Relaxed structures: Bi(0001) on KCl(110) (rock salt structure)

The metal film is strained to fit the substrate, and the learned potential PET-MAD placed it. DFT then relaxed the substrate's upper half and the film's two nearest planes, with the rest of the film rigid.

The interface (48 Bi, 20 Cl and 20 K atoms), relaxed in r2SCAN+rVV10:
88
Lattice="4.4089 0 0 0 31.1758 0 0 0 30.9249" pbc="T T F"
K 2.203 3.114 5.544
Cl 2.207 6.231 5.5
K 2.203 9.35 5.544
Cl 2.207 12.466 5.5
K 2.203 15.585 5.544
Cl 2.207 18.701 5.5
K 2.203 21.82 5.544
Cl 2.207 24.937 5.5
K 2.203 28.055 5.544
Cl 2.207 31.172 5.5
K 0 0 7.645
Cl 0 3.118 7.645
K 0 6.235 7.645
Cl 0 9.353 7.645
K 0 12.47 7.645
Cl 0 15.588 7.645
K 0 18.705 7.645
Cl 0 21.823 7.645
K 0 24.941 7.645
Cl 0 28.058 7.645
Cl 2.206 0.003 9.949
Cl 2.206 12.472 9.899
Cl 2.206 18.702 9.938
K 2.206 28.062 9.929
K 2.205 3.116 9.963
Cl 2.206 6.242 9.951
K 2.206 9.347 9.977
K 2.206 15.591 9.973
K 2.206 21.833 9.983
Cl 2.206 24.942 9.967
K 0.001 12.469 11.979
K 0.002 18.692 12.041
K 0.002 0.022 12.086
Cl 0.001 3.12 12.111
K 0.003 6.246 12.07
Cl 0.001 21.823 12.148
K 0.002 24.933 12.112
Cl 0.002 28.073 12.058
Cl 0.001 9.359 12.157
Cl 0.001 15.582 12.159
Bi 2.206 8.413 15.447
Bi 2.206 16.219 15.448
Bi 2.205 0.593 15.522
Bi 0 4.542 15.529
Bi 0 20.094 15.521
Bi 2.205 24.005 15.505
Bi 4.408 27.913 15.519
Bi 0.001 12.305 15.606
Bi 0.001 1.94 17.132
Bi 0.002 9.67 17.142
Bi 0.002 17.492 17.148
Bi 2.204 21.416 17.141
Bi 2.205 5.868 17.182
Bi 2.206 13.681 17.181
Bi 0 25.317 17.161
Bi 2.204 29.202 17.201
Bi 2.202 3.313 19.742
Bi 4.406 7.21 19.742
Bi 2.202 11.107 19.742
Bi 4.406 15.004 19.742
Bi 2.202 18.901 19.742
Bi 4.406 22.798 19.742
Bi 2.202 26.695 19.742
Bi 4.406 30.592 19.742
Bi 2.202 0.715 21.355
Bi 4.406 4.612 21.355
Bi 2.202 8.509 21.355
Bi 4.406 12.406 21.355
Bi 2.202 16.303 21.355
Bi 4.406 20.2 21.355
Bi 2.202 24.097 21.355
Bi 4.406 27.994 21.355
Bi 4.406 2.014 23.754
Bi 2.202 5.911 23.754
Bi 4.406 9.808 23.754
Bi 2.202 13.705 23.754
Bi 4.406 17.602 23.754
Bi 2.202 21.499 23.754
Bi 4.406 25.396 23.754
Bi 2.202 29.293 23.754
Bi 2.202 3.313 25.366
Bi 4.406 7.21 25.366
Bi 2.202 11.107 25.366
Bi 4.406 15.004 25.366
Bi 2.202 18.901 25.366
Bi 4.406 22.798 25.366
Bi 2.202 26.695 25.366
Bi 4.406 30.592 25.366

The substrate's slab alone (20 Cl and 20 K atoms), relaxed in r2SCAN+rVV10:
40
Lattice="4.4089 0 0 0 31.1758 0 0 0 30.9249" pbc="T T F"
K 2.203 3.114 5.544
Cl 2.207 6.231 5.5
K 2.203 9.35 5.544
Cl 2.207 12.466 5.5
K 2.203 15.585 5.544
Cl 2.207 18.701 5.5
K 2.203 21.82 5.544
Cl 2.207 24.937 5.5
K 2.203 28.055 5.544
Cl 2.207 31.172 5.5
K 0 0 7.645
Cl 0 3.118 7.645
K 0 6.235 7.645
Cl 0 9.353 7.645
K 0 12.47 7.645
Cl 0 15.588 7.645
K 0 18.705 7.645
Cl 0 21.823 7.645
K 0 24.941 7.645
Cl 0 28.058 7.645
Cl 2.205 0 9.85
K 2.205 3.118 9.85
Cl 2.205 6.235 9.85
K 2.205 9.353 9.85
Cl 2.205 12.47 9.85
K 2.205 15.588 9.85
Cl 2.205 18.705 9.85
K 2.205 21.823 9.85
Cl 2.205 24.941 9.85
K 2.205 28.058 9.85
K 0.001 0 11.95
K 0.001 6.235 11.95
K 0.001 12.47 11.95
K 0.001 18.705 11.95
K 0.001 24.94 11.95
Cl 4.407 3.113 11.988
Cl 4.407 9.348 11.988
Cl 4.407 15.583 11.988
Cl 4.407 21.819 11.988
Cl 4.407 28.054 11.988

The strained film alone (48 Bi atoms), relaxed in r2SCAN+rVV10:
48
Lattice="4.4089 0 0 0 31.1758 0 0 0 30.9249" pbc="T T F"
Bi 2.19 0.62 14.108
Bi 4.395 4.517 14.108
Bi 2.19 8.414 14.108
Bi 4.395 12.311 14.108
Bi 2.19 16.208 14.108
Bi 4.395 20.105 14.108
Bi 2.19 24.002 14.108
Bi 4.395 27.899 14.108
Bi 4.395 1.934 15.751
Bi 2.19 5.831 15.751
Bi 4.395 9.728 15.751
Bi 2.19 13.625 15.751
Bi 4.395 17.522 15.751
Bi 2.19 21.419 15.751
Bi 4.395 25.316 15.751
Bi 2.19 29.213 15.751
Bi 2.192 3.299 18.298
Bi 4.397 7.196 18.298
Bi 2.192 11.093 18.298
Bi 4.397 14.99 18.298
Bi 2.192 18.887 18.298
Bi 4.397 22.784 18.298
Bi 2.192 26.681 18.298
Bi 4.397 30.578 18.298
Bi 2.192 0.701 19.911
Bi 4.397 4.598 19.911
Bi 2.192 8.495 19.911
Bi 4.397 12.392 19.911
Bi 2.192 16.289 19.911
Bi 4.397 20.186 19.911
Bi 2.192 24.083 19.911
Bi 4.397 27.98 19.911
Bi 4.397 2 22.309
Bi 2.192 5.898 22.309
Bi 4.397 9.794 22.309
Bi 2.192 13.691 22.309
Bi 4.397 17.588 22.309
Bi 2.192 21.485 22.309
Bi 4.397 25.382 22.309
Bi 2.192 29.279 22.309
Bi 2.192 3.299 23.922
Bi 4.397 7.196 23.922
Bi 2.192 11.093 23.922
Bi 4.397 14.99 23.922
Bi 2.192 18.887 23.922
Bi 4.397 22.784 23.922
Bi 2.192 26.681 23.922
Bi 4.397 30.578 23.922
